Relaxed surfaces of CsNb16Si4Te16 (P4/m)

Miller indices refer to the conventional cell with roughly a = 14.7 Å, c = 4.9 Å. A slab's termination, or an adsorbate's site, needn't be the most stable one. Unless it was free, the lattice is the bulk crystal's, which may come from another functional.

A (121) slab (3 Cs, 48 Nb, 12 Si and 48 Te atoms), relaxed in r2SCAN+rVV10 with the first 51 atoms held:
111
Lattice="15.4505 0 0 3.0408 17.3189 0 0 0 30.8138" pbc="T T F"
Te 1.15 0.873 12.725
Te 8.893 15.154 12.798
Te 8.304 0.997 12.87
Nb 6.33 16.333 13.057
Nb 10.858 8.09 13.45
Nb 2.478 13.32 13.436
Si 11.146 5.503 13.454
Nb 13.609 6.342 13.474
Nb 5.226 11.576 13.459
Si 4.941 14.163 13.454
Nb 9.745 3.337 13.853
Te 4.75 1.357 14.03
Te 7.158 4.517 14.122
Te 11.895 1.508 14.162
Te 8.187 8.226 14.406
Nb 3.378 16.026 14.401
Te 14.866 4.003 14.451
Nb 7.265 13.522 14.456
Te 15.895 7.713 14.735
Te 11.158 10.722 14.695
Te 2.852 10.872 14.827
Nb 13.308 8.892 15.004
Nb 2.376 0.653 15.398
Nb 12.195 4.139 15.407
Nb 9.443 5.887 15.384
Si 11.906 6.726 15.403
Si 5.701 15.385 15.403
Nb 8.164 16.228 15.421
Nb 4.313 13.215 15.8
Te 14.749 11.232 15.987
Te 6.452 11.357 16.132
Te 17.201 14.394 16.06
Te 15.161 0.781 16.357
Nb 14.232 6.096 16.398
Cs 4.561 7.337 16.378
Nb 10.341 8.579 16.358
Te 9.412 13.894 16.399
Te 2.671 3.318 16.624
Te 7.372 0.281 16.696
Te 9.824 3.443 16.769
Nb 4.809 1.46 16.956
Nb 12.378 10.536 17.348
Nb 3.999 15.766 17.335
Si 12.667 7.949 17.352
Nb 15.13 8.788 17.372
Nb 6.746 14.022 17.358
Si 6.462 16.609 17.353
Nb 11.265 5.783 17.751
Te 6.271 3.803 17.929
Te 8.678 6.962 18.02
Te 13.415 3.953 18.061
Te 11.664 6.308 8.243
Te 7.01 12.472 8.647
Te 18.024 15.353 8.639
Nb 4.89 14.063 9.326
Si 9.607 3.037 9.596
Nb 12.009 3.903 9.629
Nb 9.335 5.577 9.615
Te 6.322 16.285 10.14
Te 6.686 5.713 10.54
Te 13.286 1.603 10.558
Nb 17.321 13.726 10.723
Te 14.303 5.257 10.784
Te 9.565 8.223 10.751
Nb 5.879 11.16 10.761
Nb 11.749 6.447 11.098
Si 4.116 12.832 11.353
Nb 10.665 1.758 11.543
Nb 7.984 3.433 11.53
Nb 6.602 13.772 11.542
Nb 3.902 15.494 11.525
Si 10.394 4.308 11.566
Te 15.732 11.771 11.804
Te 4.787 8.898 11.906
Te 13.236 8.787 12.077
Nb 2.839 10.845 12.1
Nb 12.703 3.644 12.483
Nb 8.801 6.113 12.458
Te 7.96 11.446 12.547
Te 16.635 15.711 12.504
Cs 2.759 4.476 12.588
Te 9.666 10.692 18.224
Nb 1.864 1.161 18.31
Te 16.427 6.396 18.317
Nb 8.799 15.99 18.352
Nb 14.782 11.264 18.704
Te 4.352 13.326 18.749
Te 1.914 10.297 18.967
Te 12.848 13.185 18.986
Si 4.171 0.487 19.241
Nb 6.583 1.352 19.273
Nb 3.902 3.032 19.265
Nb 13.701 6.622 19.289
Nb 10.997 8.341 19.264
Si 13.487 9.287 19.459
Nb 5.865 15.672 19.717
Te 3.32 16.873 20.009
Nb 15.718 8.392 20.096
Cs 6.474 10.397 20.099
Nb 11.719 10.939 20.06
Te 8.061 13.882 20.068
Te 1.285 3.188 20.248
Te 10.889 16.395 20.272
Te 11.278 5.813 20.655
Nb 2.554 0.882 21.178
Si 4.956 1.758 21.212
Nb 8.254 16.542 21.206
Nb 12.682 8.049 21.475
Te 10.472 9.583 22.104
Te 15.002 6.754 22.165
Te 5.924 15.798 22.577

A (121) slab (5 Cs, 80 Nb, 20 Si and 80 Te atoms), relaxed in r2SCAN+rVV10 with the first 51 atoms held:
185
Lattice="15.4505 0 0 3.0408 17.3189 0 0 0 38.6106" pbc="T T F"
Te 2.671 3.318 16.624
Te 7.372 0.281 16.696
Te 9.824 3.443 16.769
Nb 4.809 1.46 16.956
Nb 12.378 10.536 17.348
Nb 3.999 15.766 17.335
Si 12.667 7.949 17.352
Nb 15.13 8.788 17.372
Nb 6.746 14.022 17.358
Si 6.462 16.609 17.353
Nb 11.265 5.783 17.751
Te 6.271 3.803 17.929
Te 8.678 6.962 18.02
Te 13.415 3.953 18.061
Nb 1.858 1.153 18.299
Te 16.386 6.449 18.349
Te 9.707 10.672 18.305
Nb 8.785 15.968 18.355
Te 1.965 10.158 18.634
Te 12.678 13.167 18.593
Te 4.372 13.318 18.725
Nb 14.828 11.338 18.903
Si 4.181 0.512 19.301
Nb 6.644 1.355 19.319
Nb 3.896 3.099 19.296
Nb 13.715 6.585 19.306
Nb 10.964 8.333 19.282
Si 13.427 9.172 19.302
Nb 5.834 15.661 19.698
Te 16.269 13.678 19.885
Te 7.972 13.802 20.03
Te 3.271 16.84 19.958
Te 1.231 3.227 20.255
Nb 15.753 8.542 20.296
Cs 6.082 9.783 20.276
Nb 11.861 11.024 20.256
Te 10.932 16.339 20.297
Te 4.191 5.764 20.522
Te 8.893 2.727 20.594
Te 11.344 5.889 20.667
Nb 6.33 3.905 20.854
Nb 2.478 0.893 21.233
Nb 13.899 12.982 21.247
Si 4.941 1.735 21.251
Si 14.187 10.395 21.251
Nb 16.65 11.234 21.27
Nb 8.267 16.468 21.256
Nb 12.786 8.229 21.65
Te 7.791 6.249 21.827
Te 10.199 9.408 21.919
Te 14.935 6.399 21.959
Te 11.642 6.352 8.235
Te 7.005 12.4 8.682
Te 17.998 15.271 8.656
Nb 4.87 13.985 9.338
Si 9.633 3.05 9.562
Nb 12.02 3.94 9.605
Nb 9.328 5.585 9.608
Te 6.297 16.223 10.135
Te 13.343 1.65 10.52
Te 6.673 5.679 10.534
Te 14.296 5.309 10.767
Te 9.518 8.222 10.763
Nb 5.869 11.099 10.803
Nb 17.307 13.657 10.756
Nb 11.724 6.465 11.091
Si 4.098 12.762 11.365
Nb 10.721 1.768 11.483
Nb 8.006 3.408 11.497
Nb 6.592 13.725 11.55
Nb 3.886 15.443 11.526
Si 10.398 4.309 11.556
Te 15.734 11.718 11.885
Te 4.783 8.852 11.989
Te 13.186 8.81 12.077
Nb 2.834 10.79 12.218
Nb 12.716 3.671 12.459
Nb 8.782 6.093 12.458
Te 16.631 15.666 12.517
Cs 2.756 4.444 12.597
Te 7.954 11.419 12.579
Te 1.127 0.826 12.725
Te 8.407 0.995 12.846
Te 8.892 15.127 12.793
Nb 6.308 16.282 13.056
Nb 10.821 8.08 13.449
Si 4.926 14.116 13.448
Si 11.132 5.508 13.455
Nb 13.579 6.359 13.452
Nb 5.216 11.573 13.49
Nb 2.508 13.284 13.46
Nb 9.764 3.311 13.842
Te 4.749 1.331 13.999
Te 11.923 1.507 14.097
Te 7.17 4.427 14.088
Te 14.86 4.023 14.446
Te 8.147 8.208 14.422
Nb 3.386 15.987 14.406
Nb 7.246 13.51 14.465
Te 15.882 7.728 14.693
Te 11.139 10.722 14.7
Nb 13.29 8.899 15.003
Te 2.861 10.852 14.981
Nb 2.375 0.642 15.394
Nb 12.193 4.15 15.391
Nb 9.437 5.874 15.378
Si 11.896 6.73 15.401
Si 5.701 15.373 15.4
Nb 8.165 16.223 15.422
Nb 4.319 13.217 15.807
Te 14.748 11.233 15.979
Te 17.189 14.389 16.09
Te 6.459 11.344 16.173
Cs 4.586 7.283 16.325
Te 15.16 0.778 16.351
Nb 14.231 6.108 16.39
Nb 10.334 8.577 16.361
Te 9.414 13.892 16.401
Nb 3.374 3.586 22.201
Te 11.241 13.135 22.198
Nb 7.27 1.102 22.252
Te 2.453 8.893 22.257
Te 3.507 12.58 22.532
Te 14.225 15.623 22.466
Te 5.895 15.763 22.635
Nb 16.361 13.766 22.808
Si 5.706 2.959 23.2
Nb 8.16 3.827 23.227
Nb 5.401 5.539 23.205
Nb 15.228 9.031 23.204
Nb 12.483 10.783 23.175
Si 14.951 11.623 23.202
Nb 4.328 0.784 23.597
Te 17.823 16.115 23.667
Te 1.757 1.947 23.884
Cs 7.803 12.402 23.91
Te 9.518 16.259 23.934
Te 9.441 1.503 24.187
Te 2.726 5.641 24.158
Nb 17.262 10.998 24.205
Nb 13.411 13.477 24.151
Te 10.39 5.288 24.531
Te 5.644 8.206 24.479
Te 12.856 8.354 24.587
Nb 7.807 6.401 24.766
Nb 4.017 3.327 25.145
Si 6.458 4.192 25.146
Nb 15.466 15.41 25.143
Nb 6.772 1.623 25.161
Si 15.726 12.864 25.167
Nb 2.705 13.673 25.178
Nb 14.309 10.711 25.54
Te 9.162 8.738 25.765
Te 11.703 11.897 25.823
Te 16.443 8.849 25.866
Te 12.744 15.613 25.994
Nb 8.801 3.608 26.149
Nb 4.863 6.027 26.126
Te 4.012 11.284 26.123
Nb 17.848 16.17 26.422
Te 4.391 0.88 26.543
Te 12.881 0.778 26.719
Te 4.962 15.187 26.745
Si 7.183 5.397 27.046
Nb 9.573 6.302 27.104
Nb 6.84 7.932 27.116
Nb 16.742 11.525 27.096
Nb 14.046 13.264 27.06
Si 16.554 14.208 27.269
Nb 5.874 3.239 27.517
Te 3.304 4.388 27.818
Nb 14.793 15.868 27.835
Te 8.097 1.479 27.856
Nb 3.322 13.291 27.893
Cs 9.599 15.27 27.918
Te 10.88 4.036 28.077
Te 4.222 8.028 28.08
Te 14.313 10.742 28.451
Nb 8.239 4.135 29.011
Nb 5.555 5.746 28.997
Si 7.936 6.663 29.04
Nb 15.73 12.975 29.273
Te 13.516 14.522 29.872
Te 2.592 11.659 29.963
Te 5.925 3.341 30.38

A (211) slab (3 Cs, 48 Nb, 12 Si and 48 Te atoms), relaxed in r2SCAN+rVV10 with the first 54 atoms held:
111
Lattice="15.4505 0 0 -3.0408 17.3189 0 0 0 30.7766" pbc="T T F"
Nb 4.487 9.519 12.665
Te -0.23 1.535 12.822
Te 4.292 4.35 12.819
Te 12.599 4.403 13.012
Nb 10.224 2.866 13.051
Nb -0.302 10.341 13.294
Nb 7.6 15.307 13.261
Si 11.269 0.512 13.428
Si 2.024 9.172 13.429
Nb 2.665 11.696 13.601
Nb 10.552 16.65 13.569
Te 0.702 5.291 13.841
Nb 3.072 6.82 13.807
Te 8.998 5.367 14.016
Te 13.486 8.141 14.026
Nb 8.806 0.162 14.194
Te 5.743 7.622 14.345
Cs 9.369 9.783 14.403
Te 12.994 11.945 14.461
Nb 12.972 2.086 14.612
Te 5.252 11.425 14.78
Te 9.739 14.199 14.79
Nb 0.215 12.747 14.999
Te 2.586 14.276 14.965
Nb 8.186 2.917 15.237
Nb 0.622 7.871 15.205
Si 10.509 1.735 15.378
Si 1.264 10.395 15.377
Nb 11.137 4.26 15.545
Nb 3.589 9.225 15.512
Te 6.139 15.163 15.794
Nb 8.513 16.701 15.755
Te 6.558 0.713 15.984
Te -1.005 15.217 15.987
Nb -1.2 10.047 16.141
Te 14.219 0.19 16.288
Te 6.039 4.504 16.417
Nb 2.966 11.965 16.563
Te 13.7 3.981 16.72
Te 2.772 6.795 16.718
Nb 8.704 5.311 16.949
Te 11.078 6.849 16.911
Nb 9.121 0.434 17.159
Nb -1.822 12.787 17.193
Si 9.749 2.958 17.327
Si 0.503 11.618 17.327
Nb 12.072 1.777 17.468
Nb 1.144 14.142 17.5
Te -0.819 7.737 17.74
Nb 1.552 9.266 17.705
Te 7.478 7.813 17.915
Te 11.965 10.587 17.924
Nb 7.286 2.608 18.093
Te 4.223 10.067 18.244
Te 2.278 9.931 7.963
Te 6.091 16.908 8.666
Nb 11.764 0.363 9.223
Te 14.101 1.909 9.151
Nb 1.116 8.04 9.557
Si 9.767 15.379 9.566
Te -0.091 5.59 9.868
Nb 4.161 9.429 9.88
Te 10.524 2.847 10.071
Nb 7.35 15.058 10.347
Cs 11.649 6.735 10.412
Te -0.991 9.571 10.545
Te 6.721 8.693 10.58
Nb 11.384 16.967 10.753
Nb 1.766 10.269 11.124
Te 4.134 11.907 11.079
Nb 9.709 0.446 11.335
Si 2.877 7.846 11.313
Nb 2.108 5.49 11.53
Si 8.97 16.636 11.541
Nb 12.66 1.802 11.629
Nb 5.081 6.835 11.831
Te 7.732 12.75 11.916
Nb 10.039 14.335 11.882
Te 0.518 12.776 12.07
Te 5.069 15.547 12.051
Nb 0.373 7.624 12.223
Te 12.668 15.117 12.401
Te 7.554 2.068 12.505
Cs 7.515 12.634 18.162
Te 11.502 14.334 18.364
Nb 11.402 4.513 18.519
Te 3.677 13.906 18.709
Te 8.223 16.65 18.701
Nb 6.704 5.307 18.923
Nb -1.3 15.117 18.874
Te 1.015 16.667 18.852
Nb -0.902 10.324 19.11
Nb 9.662 6.636 19.235
Si -0.239 12.812 19.215
Si 8.907 4.274 19.432
Nb 2.059 11.687 19.422
Nb 10.017 1.858 19.625
Te 7.645 0.229 19.689
Nb 12.801 12.483 20.007
Te 12.761 2.576 20.19
Te 5.117 3.476 20.228
Nb 1.382 14.375 20.429
Te 1.223 9.289 20.662
Nb 7.648 2.702 20.897
Te 11.838 6.549 20.895
Nb 10.681 4.093 21.192
Si -1.034 14.066 21.194
Nb 0.014 11.759 21.531
Te 13.121 10.219 21.594
Te 2.649 12.516 22.099
Te 9.521 2.233 22.825

A (211) slab (5 Cs, 80 Nb, 20 Si and 80 Te atoms), relaxed in r2SCAN+rVV10 with the first 55 atoms held:
185
Lattice="15.4505 0 0 -3.0408 17.3189 0 0 0 38.5733" pbc="T T F"
Te 6.039 4.504 16.417
Nb 2.966 11.965 16.563
Te 13.7 3.981 16.72
Te 2.772 6.795 16.718
Nb 8.704 5.311 16.949
Te 11.078 6.849 16.911
Nb 9.121 0.434 17.159
Nb -1.822 12.787 17.193
Si 9.749 2.958 17.327
Si 0.503 11.618 17.327
Nb 12.072 1.777 17.468
Nb 1.144 14.142 17.5
Te -0.819 7.737 17.74
Nb 1.552 9.266 17.705
Te 7.478 7.813 17.915
Te 11.965 10.587 17.924
Nb 7.286 2.608 18.093
Te 4.223 10.067 18.244
Cs 7.848 12.229 18.301
Te 11.474 14.391 18.359
Nb 11.452 4.532 18.51
Te 3.731 13.871 18.678
Te 8.219 16.645 18.688
Nb -1.306 15.193 18.898
Te 1.065 16.722 18.863
Nb 6.665 5.362 19.135
Nb -0.898 10.316 19.103
Si 8.989 4.181 19.276
Si -0.257 12.84 19.276
Nb 9.617 6.705 19.444
Nb 2.069 11.671 19.41
Te 7.659 0.29 19.692
Nb 10.034 1.828 19.653
Te 0.515 0.344 19.885
Te 5.037 3.159 19.883
Nb 12.73 12.493 20.04
Te 12.699 2.636 20.186
Te 4.518 6.949 20.315
Nb 1.446 14.411 20.462
Te 12.18 6.426 20.618
Te 1.252 9.241 20.616
Nb 7.184 7.757 20.848
Te 9.558 9.295 20.809
Nb 7.6 2.88 21.057
Nb 12.108 15.233 21.091
Si 8.229 5.404 21.225
Si -1.017 14.064 21.226
Nb 10.552 4.223 21.366
Nb -0.376 16.588 21.398
Te 13.111 10.182 21.638
Nb 0.031 11.711 21.604
Te 5.958 10.259 21.813
Te 10.445 13.033 21.823
Nb 5.766 5.053 21.991
Te 2.702 12.513 22.142
Te 2.262 9.932 7.98
Te 6.087 16.856 8.687
Te 14.076 1.907 9.123
Nb 11.757 0.338 9.22
Nb 1.126 8.013 9.567
Si 9.778 15.363 9.557
Te -0.128 5.58 9.918
Nb 4.16 9.415 9.881
Te 10.509 2.822 10.072
Nb 7.376 15.024 10.369
Cs 11.621 6.749 10.479
Te -0.978 9.558 10.548
Te 6.742 8.737 10.597
Nb 11.395 16.962 10.714
Nb 1.773 10.26 11.108
Te 4.138 11.899 11.079
Nb 9.723 0.41 11.345
Si 2.888 7.822 11.308
Si 8.996 16.621 11.546
Nb 12.658 1.794 11.617
Nb 2.074 5.48 11.569
Nb 5.129 6.891 11.868
Te 7.795 12.721 11.938
Nb 10.089 14.331 11.871
Te 0.529 12.776 12.073
Te 5.11 15.5 12.089
Nb 0.371 7.614 12.238
Te 12.71 15.145 12.374
Te 7.564 2.029 12.512
Te 4.389 4.329 12.48
Te -0.209 1.54 12.737
Nb 4.475 9.511 12.668
Nb 10.232 2.834 13.042
Te 12.627 4.384 13.036
Nb -0.273 10.333 13.288
Nb 7.659 15.275 13.276
Si 11.287 0.502 13.439
Si 2.044 9.161 13.405
Nb 2.67 11.681 13.598
Nb 10.597 16.67 13.559
Nb 3.08 6.851 13.792
Te 0.668 5.284 13.928
Te 8.989 5.346 13.978
Te 13.486 8.139 14.009
Nb 8.833 0.139 14.197
Te 5.776 7.657 14.447
Te 12.996 11.933 14.432
Nb 12.975 2.076 14.605
Cs 9.37 9.52 14.564
Te 5.266 11.431 14.786
Te 9.831 14.219 14.761
Nb 0.214 12.75 15
Te 2.589 14.274 14.959
Nb 8.189 2.906 15.24
Nb 0.633 7.891 15.191
Si 10.513 1.73 15.38
Si 1.267 10.398 15.371
Nb 11.131 4.256 15.544
Nb 3.578 9.233 15.502
Te 6.172 15.148 15.815
Nb 8.539 16.704 15.755
Te 6.564 0.701 15.978
Te -1.005 15.214 15.987
Nb -1.198 10.053 16.141
Te 14.243 0.212 16.301
Cs 6.197 14.742 22.195
Te 9.922 16.787 22.28
Nb 9.936 6.969 22.402
Te 9.734 1.776 22.592
Te 2.203 16.335 22.581
Nb 0.18 0.299 22.814
Te 2.54 1.851 22.75
Nb 5.165 7.812 23.048
Nb 13.043 12.756 23.007
Si 7.466 6.629 23.18
Si -1.779 15.282 23.178
Nb 8.101 9.136 23.343
Nb 0.552 14.124 23.307
Te 6.111 2.76 23.586
Nb 8.514 4.277 23.554
Te 14.339 2.751 23.844
Te 3.515 5.615 23.798
Nb 11.217 14.911 23.967
Te 11.179 5.077 24.099
Te 2.985 9.388 24.133
Nb -0.097 16.868 24.366
Te 10.69 8.87 24.492
Te -0.245 11.694 24.531
Te 8.113 11.755 24.589
Nb 5.693 10.197 24.748
Nb 13.583 0.305 25.035
Nb 6.088 5.362 24.976
Si 6.71 7.882 25.143
Si -2.548 16.492 25.129
Nb 1.082 1.717 25.295
Nb 9.021 6.687 25.252
Nb -1.474 14.167 25.516
Te 11.623 12.593 25.557
Nb 4.294 7.548 25.904
Te 8.928 15.423 25.859
Cs 7.542 0.28 25.987
Te 4.431 12.756 26.008
Te 1.203 14.976 26.048
Te 11.466 1.84 26.234
Nb 8.406 9.425 26.278
Te 3.641 1.518 26.471
Te 8.227 4.241 26.498
Te 0.955 4.243 26.646
Nb 14.109 2.657 26.715
Nb 3.666 10.184 26.685
Nb 11.539 15.186 26.945
Si 15.202 0.364 27.03
Nb 6.729 11.568 26.975
Si 5.906 9.232 27.237
Nb -0.971 16.594 27.218
Nb 7.005 6.787 27.435
Te 4.625 5.169 27.505
Nb 12.812 0.017 27.877
Te 9.757 7.491 27.957
Te 2.094 8.37 28.012
Nb 1.374 1.956 28.219
Te -1.757 14.182 28.469
Te 8.91 11.469 28.618
Nb 4.65 7.659 28.697
Si 14.431 1.614 29.028
Nb 7.695 9.037 28.962
Nb 12.472 16.644 29.351
Te 10.154 15.076 29.458
Te 2.693 0.121 29.88
Te 6.554 7.158 30.594
